Relaxed structures from a DFT study of the Σ39 (111) twist grain boundary in diamond-cubic Si

They can include metastable forms and reference structures, such as a clean host or a free molecule. Learned potentials proposed many of the starting structures, and made any amorphous part.

One form of the boundary (Si260), relaxed in r2SCAN:
260
Lattice="12.0206 6.9401 0 -12.0206 6.9401 0 -6.0487 -2.661 31.6735" pbc="T T T"
Si 1.354 1.338 1.093
Si -2.281 2.371 1.137
Si 0.465 5.072 1.065
Si 3.206 7.755 1.146
Si -6.013 3.463 1.184
Si 4.159 4.049 1.172
Si -3.239 6.116 1.208
Si 6.964 6.666 1.155
Si -6.933 7.223 1.197
Si -4.157 9.859 1.176
Si 2.287 11.506 1.224
Si -0.475 8.802 1.294
Si -1.348 12.531 1.276
Si 1.981 3.466 1.849
Si -1.66 4.508 1.877
Si 4.796 6.217 1.911
Si -9.101 6.727 1.922
Si 7.579 8.802 1.931
Si -6.323 9.382 1.938
Si 3.831 9.877 1.932
Si -0.755 0.801 2.025
Si 8.492 5.043 1.99
Si -5.41 5.594 2.022
Si 1.059 7.161 1.986
Si -2.656 8.249 2.01
Si 0.175 10.928 2.134
Si 1.996 3.472 4.176
Si -1.663 4.497 4.203
Si 4.817 6.296 4.244
Si -4.419 1.85 4.29
Si -9.087 6.752 4.257
Si -6.337 9.445 4.274
Si 3.807 9.871 4.275
Si -0.748 0.815 4.41
Si -5.433 5.574 4.421
Si 1.016 7.119 4.37
Si -2.706 8.224 4.357
Si -3.506 11.958 4.368
Si 0.198 10.905 4.548
Si 2.695 5.569 4.937
Si -0.109 2.975 5.127
Si -3.763 3.963 5.064
Si 6.297 4.671 5.059
Si -7.675 5.064 5.072
Si -1.201 6.591 5.125
Si 9.095 7.154 5.143
Si -4.92 7.782 5.144
Si 5.448 8.459 5.15
Si -8.466 8.906 5.05
Si -11.17 6.199 5.174
Si 1.732 9.183 5.2
Si -2.009 10.292 5.218
Si 3.382 5.051 7.107
Si 3.534 2.704 7.305
Si -8.385 5.131 7.334
Si 5.756 5.099 7.319
Si -3.199 4.089 7.356
Si -1.877 6.107 7.363
Si -10.434 6.365 7.421
Si -0.016 2.951 7.509
Si 8.943 7.064 7.506
Si -5.293 7.901 7.494
Si 1.859 8.59 7.525
Si 5.669 9.051 7.504
Si -2.065 9.885 7.566
Si 1.757 1.676 8.345
Si -2.053 2.094 8.288
Si 6.706 7.083 8.306
Si -3.143 7.884 8.342
Si -6.365 9.882 8.297
Si 3.633 9.863 8.33
Si -5.218 4.109 8.447
Si -6.58 6.106 8.423
Si 2.003 6.344 8.445
Si -0.076 5.162 8.477
Si 0.074 9.654 8.537
Si -2.131 12.045 8.55
Si 0.23 12.008 8.753
Si -1.836 1.479 10.637
Si -6.421 10.289 10.634
Si 1.906 2.252 10.679
Si -8.291 2.93 10.71
Si -4.629 3.98 10.743
Si -0.769 5.071 10.733
Si 2.732 6.184 10.707
Si -7.242 6.589 10.673
Si 6.546 7.17 10.682
Si -3.512 7.745 10.687
Si 0.026 8.935 10.801
Si -2.678 11.597 10.807
Si -11.123 5.576 10.916
Si 4.952 5.556 11.341
Si -4.218 9.889 11.427
Si -3.322 -0.161 11.537
Si 0.278 0.813 11.533
Si -6.139 2.364 11.516
Si -2.419 3.552 11.483
Si 1.339 4.448 11.524
Si -8.879 5.07 11.49
Si -5.109 6.148 11.522
Si -1.397 7.212 11.524
Si -7.941 8.706 11.464
Si 2.176 8.314 11.553
Si -0.614 10.967 11.776
Si 4.974 5.578 13.745
Si -2.403 3.522 13.84
Si -7.956 8.766 13.842
Si -4.237 9.869 13.799
Si -3.321 -0.212 13.89
Si 0.313 0.812 13.893
Si -6.128 2.391 13.872
Si 1.327 4.495 13.889
Si -8.887 5.094 13.858
Si -5.145 6.15 13.869
Si -1.443 7.202 13.88
Si 2.196 8.302 13.902
Si -0.591 10.953 14.073
Si -3.939 1.927 14.632
Si 3.488 3.975 14.642
Si -6.726 4.556 14.634
Si 7.149 5.07 14.55
Si 4.356 7.707 14.606
Si -5.783 8.279 14.628
Si -0.268 2.946 14.681
Si -10.41 3.503 14.715
Si -3.008 5.624 14.665
Si 0.7 6.651 14.673
Si -9.535 7.217 14.659
Si -2.12 9.304 14.7
Si -13.216 6.171 14.765
Si 7.167 5.049 16.908
Si -3.928 1.915 16.974
Si -0.265 2.941 17.045
Si 3.486 4.002 17.015
Si -6.748 4.569 17.001
Si -3.041 5.595 17.009
Si 0.677 6.663 17.04
Si -9.537 7.244 17.032
Si 4.361 7.716 16.958
Si -5.781 8.273 16.993
Si -2.109 9.292 17.041
Si -10.405 3.513 17.067
Si -13.197 6.149 17.123
Si -5.458 0.267 17.601
Si 1.907 2.453 17.831
Si -8.245 2.917 17.772
Si -4.605 4.017 17.794
Si -0.904 5.069 17.805
Si 2.838 6.125 17.815
Si -7.376 6.725 17.784
Si -3.646 7.697 17.833
Si 0.079 8.828 17.801
Si -6.362 10.407 17.781
Si -2.728 11.431 17.783
Si -1.812 1.35 17.874
Si -11.023 5.641 17.928
Si -5.435 0.252 19.897
Si -8.224 2.905 20.12
Si -4.652 4.007 20.15
Si -7.388 6.771 20.149
Si -6.327 10.407 20.141
Si -2.727 11.38 20.137
Si -1.831 1.33 20.247
Si 1.892 2.513 20.21
Si -0.939 5.071 20.151
Si 2.83 6.15 20.183
Si -3.63 7.667 20.191
Si 0.09 8.855 20.157
Si -11 5.663 20.332
Si 5.074 5.644 20.757
Si -3.371 -0.378 20.866
Si -6.075 2.285 20.872
Si -5.279 6.148 20.941
Si -1.419 7.239 20.931
Si 0.372 0.931 21.039
Si -2.537 3.474 20.987
Si -12.595 4.049 20.991
Si 1.193 4.63 21.001
Si -8.781 5.036 20.967
Si 2.242 8.29 20.963
Si -7.954 8.967 20.995
Si -4.213 9.74 21.037
Si -6.279 -0.788 22.92
Si -3.917 -0.825 23.124
Si -6.123 1.566 23.136
Si -8.051 4.875 23.229
Si -5.973 6.057 23.197
Si -0.83 7.11 23.226
Si -9.681 1.356 23.343
Si -2.905 3.335 23.332
Si 0.532 5.113 23.25
Si -7.806 9.543 23.329
Si 0.316 1.338 23.376
Si -12.755 4.136 23.368
Si -3.995 9.125 23.386
Si -3.983 1.334 24.108
Si -7.908 2.629 24.149
Si -11.718 2.168 24.169
Si -0.756 3.318 24.18
Si -14.992 4.155 24.168
Si -6.033 8.268 24.165
Si 4.385 4.854 24.252
Si -4.172 5.112 24.31
Si 2.337 6.089 24.339
Si -2.849 7.13 24.318
Si -11.804 6.12 24.354
Si -9.583 8.515 24.368
Si -9.431 6.168 24.567
Si -4.04 0.927 26.456
Si -7.781 2.036 26.474
Si -11.497 2.76 26.524
Si -1.129 3.437 26.529
Si -15.143 4.065 26.531
Si -4.848 4.628 26.548
Si 5.121 5.02 26.499
Si -5.94 8.244 26.546
Si 2.418 2.313 26.623
Si 1.626 6.155 26.601
Si -12.346 6.548 26.614
Si -2.286 7.256 26.61
Si -8.744 5.65 26.737
Si -6.247 0.314 27.125
Si -2.543 -0.739 27.305
Si -3.343 2.995 27.317
Si -7.065 4.1 27.304
Si -0.616 5.645 27.252
Si -5.3 10.404 27.264
Si -9.856 1.348 27.399
Si 0.288 1.774 27.399
Si 3.038 4.467 27.417
Si -10.866 4.923 27.43
Si -1.629 9.369 27.384
Si -4.386 6.722 27.47
Si -8.045 7.747 27.498
Si -6.224 0.292 29.54
Si -5.293 10.418 29.648
Si -9.879 1.342 29.742
Si 0.274 1.837 29.736
Si -13.628 2.417 29.743
Si -3.392 2.97 29.664
Si -7.108 4.058 29.687
Si -0.639 5.625 29.652
Si -14.541 6.176 29.683
Si 3.052 4.492 29.752
Si -10.845 5.002 29.763
Si -4.388 6.712 29.797
Si -8.03 7.753 29.824
Si -4.701 -1.311 30.398
Si -8.336 -0.287 30.449
Si -5.574 2.417 30.38
Si -1.892 1.36 30.497
Si -9.255 3.464 30.528
Si 0.884 3.996 30.477
Si -13.013 4.553 30.519
Si -2.81 5.103 30.465
Si -10.208 7.17 30.501
Si -0.036 7.756 30.49
Si -3.768 8.848 30.536
Si -6.514 6.147 30.608
Si -7.402 9.881 30.58

One form of the boundary (Si258), relaxed in r2SCAN:
258
Lattice="12.0206 6.9401 0 -12.0206 6.9401 0 -0.1839 0.9557 31.4846" pbc="T T T"
Si -0.466 1.881 1.136
Si -4.17 2.92 1.051
Si 2.295 4.542 1.13
Si -1.337 5.635 1.133
Si -5.111 6.702 1.09
Si -8.75 7.766 1.103
Si 1.343 8.27 1.225
Si -2.298 9.359 1.234
Si -6.017 10.412 1.177
Si 0.471 11.978 1.201
Si 8.747 6.108 1.267
Si 5.107 7.178 1.266
Si 4.166 10.96 1.316
Si -3.53 5.083 1.717
Si -10.916 7.199 1.827
Si 3.84 2.956 1.921
Si 0.155 3.997 1.935
Si 9.385 8.282 1.888
Si -4.478 8.81 1.926
Si -7.231 6.193 2.015
Si 2.902 6.674 1.957
Si 5.738 9.329 2.003
Si 6.599 5.554 2.121
Si -0.786 7.761 2.072
Si 1.98 10.386 2.074
Si -1.667 11.491 2.057
Si -3.516 5.087 4.014
Si -10.902 7.177 4.146
Si 9.391 8.295 4.223
Si 3.832 2.972 4.269
Si 0.16 3.966 4.276
Si 2.871 6.695 4.311
Si -4.465 8.819 4.262
Si -7.207 6.226 4.402
Si 5.763 9.314 4.374
Si -1.632 11.524 4.446
Si 6.571 5.524 4.526
Si -0.8 7.784 4.468
Si 1.973 10.385 4.477
Si -2.041 3.515 4.943
Si -5.6 4.57 4.94
Si 1.711 2.318 4.983
Si 11.004 6.811 5.049
Si -2.996 7.156 5.006
Si -9.393 5.621 5.101
Si 0.718 6.092 5.103
Si -6.607 8.426 5.148
Si 3.584 8.794 5.145
Si 4.286 5.079 5.21
Si 7.311 7.674 5.151
Si -3.775 10.871 5.163
Si -0.181 9.9 5.452
Si -4.687 4.763 7.057
Si -2.564 3.714 7.221
Si -0.575 0.559 7.284
Si 1.454 1.866 7.263
Si -3.471 6.755 7.273
Si 0.528 5.887 7.436
Si -3.23 10.489 7.447
Si 3.573 5.083 7.52
Si 7.606 7.434 7.493
Si 3.673 8.734 7.503
Si -6.631 8.866 7.497
Si 2.533 12.609 7.454
Si -0.827 10.409 7.872
Si 1.573 3.923 8.235
Si -1.644 5.665 8.224
Si 9.545 8.559 8.235
Si 2.399 6.974 8.321
Si -8.618 7.711 8.259
Si -4.423 8.592 8.282
Si 0.289 12.538 8.287
Si 7.572 5.252 8.437
Si 5.415 4.159 8.494
Si 5.823 8.543 8.503
Si 3.634 10.858 8.47
Si -6.048 3.965 8.684
Si -0.706 9.59 10.292
Si 1.222 3.307 10.543
Si -2.53 1.993 10.578
Si -1.646 5.779 10.576
Si -8.245 7.467 10.61
Si -4.422 8.483 10.63
Si 0.232 13.198 10.575
Si 8.401 5.29 10.661
Si 2.132 6.912 10.659
Si 3.047 10.652 10.741
Si 4.899 4.156 10.782
Si -5.411 4.658 10.8
Si 5.74 7.988 10.78
Si -0.311 1.561 11.238
Si -2.208 7.971 11.249
Si -6.026 6.881 11.332
Si 1.417 9.064 11.323
Si -1.389 11.655 11.295
Si -3.171 4.152 11.365
Si 0.52 5.347 11.417
Si 3.268 2.639 11.489
Si 4.249 6.325 11.492
Si 7.918 7.425 11.478
Si 2.343 12.76 11.487
Si -5.003 10.574 11.575
Si 5.104 10.047 11.7
Si -2.206 7.973 13.647
Si -0.356 1.558 13.656
Si -3.159 4.189 13.737
Si -5.971 6.882 13.715
Si 1.425 9.038 13.742
Si -1.343 11.667 13.689
Si 3.269 2.622 13.84
Si 0.516 5.312 13.762
Si 4.229 6.349 13.841
Si 7.941 7.418 13.803
Si 2.348 12.774 13.825
Si -5.007 10.599 13.887
Si 5.114 10.057 13.987
Si -3.757 6.371 14.437
Si -0.993 3.673 14.532
Si 10.128 6.885 14.487
Si 2.651 4.769 14.586
Si -7.513 5.301 14.574
Si 6.4 5.826 14.588
Si -0.097 7.431 14.555
Si -10.296 7.962 14.62
Si -6.583 8.998 14.562
Si 7.324 9.538 14.585
Si -2.83 10.062 14.552
Si 0.8 11.163 14.567
Si 3.549 8.456 14.668
Si -3.733 6.38 16.816
Si -0.984 3.673 16.917
Si 2.646 4.773 16.933
Si -7.508 5.298 16.9
Si 6.399 5.838 16.922
Si 10.113 6.874 16.864
Si -0.087 7.405 16.929
Si -6.583 9.01 16.896
Si 7.329 9.535 16.911
Si -2.835 10.067 16.899
Si -10.311 7.95 16.998
Si 3.574 8.465 17.047
Si 0.809 11.163 16.953
Si -5.298 4.779 17.497
Si 4.823 4.237 17.598
Si -4.413 8.487 17.643
Si -3.452 12.213 17.645
Si -2.532 2.062 17.659
Si -1.609 5.798 17.743
Si -8.125 7.417 17.681
Si -0.7 9.524 17.722
Si 2.975 10.647 17.747
Si 1.159 3.168 17.796
Si 2.022 6.863 17.838
Si 5.787 7.954 17.77
Si 0.173 13.278 17.828
Si -5.288 4.789 19.784
Si 4.819 4.262 19.909
Si -2.527 2.075 19.998
Si -8.102 7.411 20.006
Si -4.433 8.511 19.992
Si -3.452 12.197 19.996
Si -0.704 9.489 20.067
Si 2.987 10.683 20.12
Si 1.205 3.181 20.189
Si -1.601 5.772 20.162
Si 2.024 6.865 20.236
Si 5.842 7.955 20.153
Si 0.127 13.275 20.247
Si -3.231 4.184 20.743
Si -5.924 6.848 20.705
Si 5.227 10.178 20.685
Si -5.083 10.68 20.703
Si -2.316 7.924 20.826
Si -8.585 9.546 20.824
Si -0.416 1.638 20.909
Si 4.238 6.353 20.855
Si 8.061 7.369 20.875
Si 1.462 9.057 20.908
Si -1.406 11.529 20.942
Si 2.346 12.842 20.906
Si 0.522 5.246 21.192
Si 5.864 10.871 22.8
Si -3.818 3.978 23.015
Si -6.007 6.293 22.982
Si -7.756 9.584 23.048
Si -5.599 10.676 22.991
Si -0.473 2.298 23.197
Si 4.239 6.244 23.203
Si -9.729 6.277 23.249
Si 8.434 7.125 23.225
Si -2.583 7.862 23.164
Si -1.757 10.913 23.249
Si 1.46 9.171 23.261
Si 0.643 4.427 23.613
Si -2.717 2.227 24.03
Si 3.046 4.347 24.038
Si 6.447 5.969 23.988
Si -3.857 6.102 23.982
Si -7.79 7.402 23.992
Si -0.712 8.949 24.049
Si -3.757 9.753 23.964
Si 3.287 8.081 24.212
Si -1.638 12.97 24.221
Si 0.391 14.277 24.2
Si 2.38 11.122 24.264
Si 4.504 10.073 24.428
Si -0.003 4.936 26.033
Si 3.591 3.965 26.322
Si -3.768 6.042 26.34
Si 6.423 6.41 26.336
Si -7.495 7.162 26.333
Si -4.47 9.756 26.274
Si -11.188 8.025 26.435
Si -0.902 8.744 26.382
Si 9.209 9.214 26.383
Si 2.813 7.68 26.478
Si 5.416 10.266 26.545
Si 1.857 11.321 26.541
Si -1.895 12.518 26.502
Si 1.448 3.312 27.039
Si -2.157 4.451 27.008
Si 0.617 7.052 27.017
Si -6.755 9.311 26.958
Si -5.947 5.522 27.111
Si 7.023 8.61 27.083
Si 4.281 6.017 27.222
Si -3.055 8.14 27.173
Si -0.344 10.87 27.208
Si -4.016 11.864 27.216
Si -9.575 6.541 27.261
Si 10.718 7.659 27.339
Si 3.333 9.749 27.471
Si 1.483 3.345 29.428
Si -2.164 4.45 29.41
Si 0.602 7.075 29.413
Si -6.783 9.281 29.364
Si -5.921 5.507 29.482
Si -3.086 8.162 29.528
Si 7.047 8.643 29.47
Si -0.339 10.839 29.549
Si 4.294 6.026 29.559
Si -9.569 6.554 29.597
Si -4.024 11.88 29.564
Si 10.732 7.637 29.658
Si 3.346 9.753 29.768
Si -4.35 3.876 30.168
Si -5.29 7.658 30.218
Si -8.931 8.728 30.217
Si -0.655 2.858 30.283
Si 5.833 4.423 30.308
Si 2.114 5.476 30.25
Si -1.527 6.566 30.259
Si 0.282 12.955 30.348
Si 8.566 7.069 30.382
Si 4.928 8.134 30.395
Si 1.153 9.201 30.351
Si -2.479 10.294 30.355
Si 3.987 11.916 30.433

One form of the boundary (Si260), relaxed in r2SCAN:
260
Lattice="12.0206 6.9401 0 -12.0206 6.9401 0 -0.073 3.4528 31.6916" pbc="T T T"
Si 5.072 7.208 1.146
Si 1.353 8.276 1.07
Si -0.469 1.882 1.167
Si -4.162 2.904 1.202
Si 2.277 4.528 1.181
Si 8.764 6.101 1.19
Si -5.072 6.675 1.238
Si -8.756 7.776 1.162
Si -2.296 9.347 1.169
Si -6.013 10.419 1.184
Si 4.193 10.992 1.163
Si 0.493 11.998 1.169
Si -1.389 5.59 1.292
Si 2.88 6.686 1.855
Si -10.926 7.231 1.878
Si 9.417 8.225 1.929
Si 5.692 9.348 1.936
Si 2.048 10.37 1.856
Si -1.662 11.465 1.938
Si 3.846 2.963 1.965
Si 6.607 5.608 2.019
Si -7.235 6.206 2.041
Si -0.784 7.75 1.994
Si -4.455 8.835 1.975
Si 0.146 3.98 2.063
Si -3.564 5.033 2.085
Si 2.842 6.692 4.182
Si -10.919 7.224 4.207
Si 2.084 10.351 4.169
Si 3.827 2.994 4.316
Si 9.446 8.184 4.261
Si -4.444 8.876 4.336
Si 5.702 9.357 4.276
Si -1.594 11.441 4.271
Si 0.14 3.947 4.448
Si 6.61 5.618 4.418
Si -7.233 6.293 4.447
Si -0.826 7.729 4.368
Si -3.595 4.998 4.517
Si 2.591 12.519 4.917
Si 3.584 8.735 5.044
Si -0.025 9.832 5.045
Si 4.351 5.146 5.062
Si 0.714 6.142 5.125
Si 7.28 7.788 5.064
Si -3.727 10.995 5.135
Si -0.984 13.539 5.071
Si 1.73 2.353 5.167
Si -2.014 3.304 5.21
Si -5.849 4.551 5.202
Si -3.019 7.21 5.195
Si -6.576 8.533 5.252
Si 1.84 12.138 7.085
Si 3.891 5.693 7.309
Si 3.839 8.079 7.309
Si 0.673 10.082 7.287
Si -0.262 13.183 7.31
Si -2.238 2.446 7.445
Si 7.67 8.112 7.366
Si 1.792 2.343 7.548
Si 0.596 6.301 7.487
Si -3.264 11.074 7.474
Si 5.591 11.46 7.529
Si -3.344 7.269 7.557
Si -6.455 9.349 7.59
Si 1.931 4.592 8.31
Si 1.723 8.224 8.275
Si 5.721 9.209 8.273
Si -1.081 11.201 8.303
Si -0.22 1.353 8.352
Si 7.705 5.998 8.44
Si -4.289 9.224 8.421
Si 3.66 12.66 8.424
Si 5.592 4.815 8.515
Si -8.28 8.185 8.518
Si -4.624 5.541 8.557
Si -1.488 6.287 8.56
Si -2.66 4.251 8.794
Si 2.065 8.17 10.628
Si -0.736 10.9 10.637
Si 1.361 4.461 10.678
Si 8.455 6.46 10.676
Si 5.779 9.198 10.652
Si 3.133 11.989 10.673
Si 0.143 14.68 10.674
Si 4.967 5.285 10.753
Si -5.176 5.964 10.825
Si -1.515 6.986 10.818
Si -8.099 8.613 10.82
Si -4.341 9.621 10.759
Si -2.506 3.431 10.949
Si 4.265 7.519 11.338
Si 1.502 10.353 11.33
Si 7.94 8.663 11.445
Si -1.365 13.01 11.442
Si -0.285 2.924 11.538
Si -9.706 7.09 11.527
Si -2.148 9.174 11.484
Si 5.229 11.331 11.535
Si 3.389 3.807 11.622
Si 0.651 6.538 11.552
Si -5.908 8.074 11.56
Si -4.946 11.767 11.629
Si -3.091 5.521 11.802
Si 4.268 7.549 13.734
Si 1.493 10.291 13.746
Si 7.967 8.673 13.815
Si -1.318 12.975 13.81
Si -0.305 2.858 13.901
Si 0.614 6.537 13.896
Si -5.885 8.112 13.918
Si -2.171 9.195 13.863
Si 5.215 11.324 13.889
Si 2.37 14.003 13.881
Si 3.371 3.831 13.97
Si -4.96 11.822 13.951
Si -3.098 5.511 14.099
Si 3.649 9.685 14.544
Si -7.461 6.529 14.639
Si 6.425 7.068 14.588
Si 10.136 8.176 14.601
Si -0.015 8.677 14.65
Si 0.829 12.39 14.591
Si 2.752 5.993 14.671
Si -10.21 9.185 14.732
Si -6.495 10.233 14.748
Si 7.37 10.792 14.699
Si -2.793 11.33 14.665
Si -0.911 4.965 14.755
Si -3.725 7.657 14.781
Si 6.422 7.1 16.943
Si 3.651 9.676 16.91
Si 0.838 12.368 16.937
Si 2.719 6.003 17.026
Si -7.443 6.541 16.992
Si 10.137 8.148 16.959
Si -0.058 8.656 17.042
Si -2.825 11.34 17.02
Si -0.902 4.943 17.1
Si -3.722 7.648 17.147
Si -10.209 9.157 17.091
Si -6.498 10.265 17.103
Si 7.388 10.804 17.053
Si 3.025 11.822 17.592
Si 4.887 5.511 17.74
Si -3.444 13.502 17.721
Si -2.443 3.33 17.811
Si -5.288 6.009 17.802
Si 2.098 8.138 17.829
Si 5.812 9.221 17.773
Si -0.687 10.796 17.795
Si 0.232 14.475 17.791
Si 1.245 4.358 17.881
Si -1.566 7.042 17.946
Si -8.04 8.66 17.877
Si -4.341 9.784 17.957
Si 3.018 11.812 19.89
Si 4.873 5.566 20.062
Si 5.835 9.259 20.132
Si -0.724 10.795 20.14
Si -3.462 13.526 20.07
Si 1.292 4.323 20.249
Si -5.302 6.002 20.157
Si 2.075 8.159 20.207
Si -8.013 8.67 20.247
Si 9.632 10.243 20.164
Si 0.212 14.409 20.153
Si -1.575 6.979 20.361
Si -4.338 9.814 20.354
Si 2.433 13.902 20.743
Si 4.268 7.712 20.933
Si 8.026 8.72 20.872
Si 1.442 10.347 20.874
Si 5.103 11.369 20.866
Si -5.04 12.048 20.938
Si -0.216 2.653 21.017
Si -3.206 5.344 21.019
Si -5.852 8.135 21.039
Si -8.528 10.873 21.016
Si -1.434 12.872 21.014
Si 0.663 6.433 21.055
Si -2.138 9.163 21.063
Si 2.587 13.082 22.898
Si 1.415 11.046 23.132
Si 4.551 11.792 23.134
Si 8.207 9.148 23.174
Si -5.665 12.518 23.177
Si -3.733 4.673 23.268
Si 4.216 8.109 23.271
Si -7.779 11.335 23.252
Si 0.147 15.98 23.339
Si 1.008 6.132 23.388
Si -5.794 8.124 23.418
Si -1.796 9.109 23.417
Si -2.005 12.741 23.381
Si 6.381 7.984 24.102
Si 3.271 10.064 24.134
Si -1.865 14.99 24.143
Si -5.664 5.873 24.163
Si 3.191 6.259 24.218
Si -0.669 11.032 24.204
Si 2.165 14.887 24.247
Si -7.743 9.221 24.326
Si 0.189 4.15 24.382
Si -0.746 7.251 24.405
Si -3.912 9.254 24.383
Si -3.964 11.64 24.383
Si -1.913 5.195 24.606
Si 6.503 8.8 26.44
Si 2.946 10.123 26.497
Si 5.776 12.782 26.489
Si 1.941 14.029 26.482
Si -1.803 14.98 26.524
Si 0.911 3.794 26.621
Si 3.654 6.338 26.556
Si -0.048 7.501 26.646
Si -3.657 8.598 26.648
Si -7.354 9.545 26.627
Si -0.787 11.19 26.567
Si -4.424 12.187 26.629
Si -2.664 4.814 26.775
Si 7.16 11.04 27.244
Si 3.522 12.335 27.175
Si -0.213 13.386 27.244
Si 0.753 9.604 27.324
Si -6.683 11.715 27.273
Si 1.521 5.892 27.42
Si -5.775 7.976 27.416
Si 4.371 8.457 27.355
Si -9.519 9.149 27.431
Si -3.9 14.339 27.375
Si -2.157 6.982 27.522
Si 10.846 10.109 27.485
Si -2.915 10.641 27.51
Si 3.491 12.3 29.606
Si -0.219 13.353 29.629
Si 4.382 8.498 29.717
Si 0.711 9.583 29.698
Si 7.161 11.127 29.65
Si -6.68 11.725 29.672
Si -3.919 14.37 29.727
Si 1.589 5.868 29.753
Si -2.121 6.963 29.835
Si -5.765 7.985 29.756
Si -9.49 9.108 29.763
Si 10.853 10.102 29.814
Si -2.953 10.647 29.836
Si 1.316 11.743 30.399
Si -0.566 5.335 30.523
Si -4.266 6.341 30.529
Si 5.94 6.914 30.507
Si 2.223 7.985 30.522
Si 8.683 9.557 30.53
Si -5.145 10.125 30.546
Si 4.999 10.658 30.454
Si -8.837 11.231 30.502
Si -2.35 12.805 30.51
Si 4.089 14.429 30.49
Si 0.396 15.451 30.524
Si -1.426 9.057 30.622
